Relaxed structures from a DFT study of the reaction H(g) + Cl* → HCl(g) (abstraction by a radical) at a surface Ge atom on Cl-covered Ge(111)

They can include metastable forms and reference structures, such as a clean host or a free molecule. Learned potentials proposed many of the starting structures, and made any amorphous part.

A slab (Cl9Ge72H9), relaxed in r2SCAN+rVV10 with the first 27 atoms held:
90
Lattice="12.0007 0 0 -6.0004 10.3929 0 0 0 30" pbc="T T F"
H 0 0 6
H 4 0 6
H 8.001 0 6
H -2 3.464 6
H 2 3.464 6
H 6 3.464 6
H -4 6.929 6
H 0 6.929 6
H 4 6.929 6
Ge 0 0 7.54
Ge 4 0 7.54
Ge 8.001 0 7.54
Ge -2 3.464 7.54
Ge 2 3.464 7.54
Ge 6 3.464 7.54
Ge -4 6.929 7.54
Ge 0 6.929 7.54
Ge 4 6.929 7.54
Ge 0 2.309 8.357
Ge 4 2.309 8.357
Ge 8.001 2.309 8.357
Ge -2 5.774 8.357
Ge 2 5.774 8.357
Ge 6 5.774 8.357
Ge -4 9.238 8.357
Ge 0 9.238 8.357
Ge 4 9.238 8.357
Ge 0.003 2.308 10.794
Ge 4.003 2.308 10.794
Ge 8.003 2.308 10.794
Ge -1.997 5.772 10.794
Ge 2.003 5.772 10.794
Ge 6.003 5.772 10.794
Ge -3.998 9.236 10.794
Ge 0.003 9.236 10.794
Ge 4.003 9.236 10.794
Ge 2.005 1.152 11.611
Ge 6.005 1.152 11.611
Ge 10.005 1.152 11.611
Ge 0.004 4.616 11.611
Ge 4.005 4.617 11.611
Ge 8.005 4.616 11.611
Ge -1.996 8.081 11.611
Ge 2.004 8.081 11.611
Ge 6.005 8.081 11.611
Ge 2.007 1.151 14.057
Ge 6.007 1.151 14.057
Ge 10.007 1.151 14.057
Ge 0.007 4.615 14.057
Ge 4.007 4.615 14.057
Ge 8.007 4.615 14.057
Ge -1.994 8.079 14.057
Ge 2.007 8.079 14.057
Ge 6.007 8.079 14.057
Ge -1.992 3.459 14.879
Ge 2.009 3.46 14.879
Ge 6.009 3.459 14.879
Ge -3.992 6.924 14.879
Ge 0.008 6.924 14.879
Ge 4.009 6.924 14.879
Ge -5.992 10.388 14.879
Ge -1.992 10.388 14.879
Ge 2.009 10.388 14.879
Ge -1.99 3.458 17.329
Ge 2.01 3.458 17.329
Ge 6.011 3.458 17.329
Ge -3.99 6.923 17.329
Ge 0.01 6.923 17.329
Ge 4.01 6.922 17.329
Ge -5.99 10.387 17.329
Ge -1.99 10.387 17.329
Ge 2.01 10.387 17.329
Ge 0.012 2.303 18.107
Ge 4.012 2.303 18.106
Ge 8.012 2.303 18.107
Ge -1.989 5.767 18.106
Ge 2.012 5.767 18.107
Ge 6.012 5.767 18.107
Ge -3.989 9.231 18.107
Ge 0.012 9.231 18.107
Ge 4.012 9.231 18.106
Cl 0.015 2.301 20.262
Cl 4.015 2.301 20.261
Cl 8.015 2.301 20.262
Cl -1.985 5.765 20.261
Cl 2.016 5.766 20.262
Cl 6.016 5.765 20.262
Cl -3.985 9.229 20.262
Cl 0.015 9.23 20.261
Cl 4.016 9.229 20.261

A slab (Cl8Ge72H9, net moment 1 μB), relaxed in r2SCAN+rVV10 with the first 27 atoms held:
89
Lattice="12.0007 0 0 -6.0004 10.3929 0 0 0 30" pbc="T T F"
H 0 0 6
H 4 0 6
H 8.001 0 6
H -2 3.464 6
H 2 3.464 6
H 6 3.464 6
H -4 6.929 6
H 0 6.929 6
H 4 6.929 6
Ge 0 0 7.54
Ge 4 0 7.54
Ge 8.001 0 7.54
Ge -2 3.464 7.54
Ge 2 3.464 7.54
Ge 6 3.464 7.54
Ge -4 6.929 7.54
Ge 0 6.929 7.54
Ge 4 6.929 7.54
Ge 0 2.309 8.357
Ge 4 2.309 8.357
Ge 8.001 2.309 8.357
Ge -2 5.774 8.357
Ge 2 5.774 8.357
Ge 6 5.774 8.357
Ge -4 9.238 8.357
Ge 0 9.238 8.357
Ge 4 9.238 8.357
Ge 0.003 2.308 10.794
Ge 4.002 2.308 10.794
Ge 8.003 2.308 10.794
Ge -1.997 5.773 10.794
Ge 2.003 5.772 10.794
Ge 6.003 5.773 10.794
Ge -3.998 9.237 10.794
Ge 0.002 9.236 10.794
Ge 4.003 9.236 10.794
Ge 2.005 1.152 11.612
Ge 6.004 1.152 11.61
Ge 10.006 1.152 11.61
Ge 0.004 4.616 11.61
Ge 4.005 4.616 11.61
Ge 8.005 4.617 11.61
Ge -1.996 8.081 11.612
Ge 2.004 8.081 11.61
Ge 6.005 8.081 11.612
Ge 2.007 1.152 14.06
Ge 6.006 1.15 14.056
Ge 10.008 1.15 14.056
Ge 0.008 4.616 14.057
Ge 4.006 4.616 14.056
Ge 8.007 4.616 14.056
Ge -1.992 8.079 14.06
Ge 2.007 8.078 14.057
Ge 6.006 8.079 14.06
Ge -1.992 3.459 14.875
Ge 2.009 3.464 14.88
Ge 6.009 3.459 14.875
Ge -3.992 6.924 14.879
Ge 0.013 6.921 14.881
Ge 4.005 6.921 14.88
Ge -5.991 10.388 14.88
Ge -1.992 10.388 14.879
Ge 2.008 10.388 14.875
Ge -1.99 3.458 17.325
Ge 2.009 3.495 17.338
Ge 6.009 3.459 17.325
Ge -3.99 6.921 17.331
Ge 0.041 6.905 17.339
Ge 3.978 6.905 17.339
Ge -5.991 10.387 17.331
Ge -1.989 10.388 17.331
Ge 2.01 10.387 17.325
Ge 0.019 2.309 18.094
Ge 4.003 2.309 18.094
Ge 8.011 2.303 18.099
Ge -1.979 5.77 18.094
Ge 6.002 5.771 18.094
Ge -3.988 9.231 18.105
Ge 0.013 9.222 18.094
Ge 4.01 9.222 18.094
Ge 2.011 5.767 18.222
Cl 0.03 2.329 20.253
Cl 4.003 2.327 20.253
Cl 8.017 2.3 20.256
Cl -1.955 5.762 20.253
Cl 5.987 5.762 20.253
Cl -3.984 9.229 20.261
Cl 0.033 9.205 20.253
Cl 3.998 9.202 20.253
